Relaxed structures: F-43m SiC(110) on Pn-3m Cu2O(110)

2 cells of SiC(110) on 1 of Cu2O(110), with [001] along [001]; the film is strained by −2.5% and −2.5% in the plane and +0.9% along its normal. The learned potential PET-MAD placed the film on the substrate, for up to three pairs of terminations. DFT then relaxed up to 6 Å on each side of the interface, with the rest of the substrate held and the rest of the film rigid, and the same atoms of each slab alone.

The strained slab of F-43m SiC(110) alone (24 C and 24 Si atoms), relaxed in r2SCAN+rVV10:
48
Lattice="4.2398 0 0 0 5.996 0 0 0 30.24" pbc="T T F"
C 2.921 2.262 6.541
C 2.92 5.26 6.541
Si 3.797 0.763 6.798
Si 3.797 3.761 6.798
C 0.824 0.764 8.122
Si 1.886 2.262 8.075
C 0.824 3.761 8.122
Si 1.885 5.26 8.075
Si 3.997 0.763 9.697
C 2.919 2.263 9.674
Si 3.997 3.762 9.698
C 2.917 5.261 9.675
C 0.809 0.764 11.238
Si 1.887 2.262 11.232
C 0.809 3.761 11.238
Si 1.886 5.26 11.233
Si 4.003 0.763 12.79
C 2.925 2.262 12.79
Si 4.003 3.761 12.79
C 2.925 5.26 12.79
C 0.805 0.763 14.343
Si 1.883 2.262 14.343
C 0.805 3.761 14.343
Si 1.883 5.26 14.343
Si 4.003 0.763 15.895
C 2.925 2.262 15.895
Si 4.003 3.761 15.895
C 2.925 5.26 15.895
C 0.805 0.763 17.448
Si 1.883 2.262 17.448
C 0.805 3.761 17.448
Si 1.883 5.26 17.448
Si 4.006 0.76 19.002
C 2.929 2.259 18.993
Si 4.006 3.758 19.002
C 2.929 5.257 18.993
Si 1.881 2.262 20.528
Si 1.881 5.26 20.528
C 0.802 0.763 20.557
C 0.802 3.761 20.557
Si 4.006 0.762 22.149
C 2.948 2.26 22.101
Si 4.006 3.76 22.149
C 2.948 5.258 22.101
Si 1.666 2.264 23.416
Si 1.666 5.262 23.416
C 0.817 0.763 23.675
C 0.817 3.761 23.675
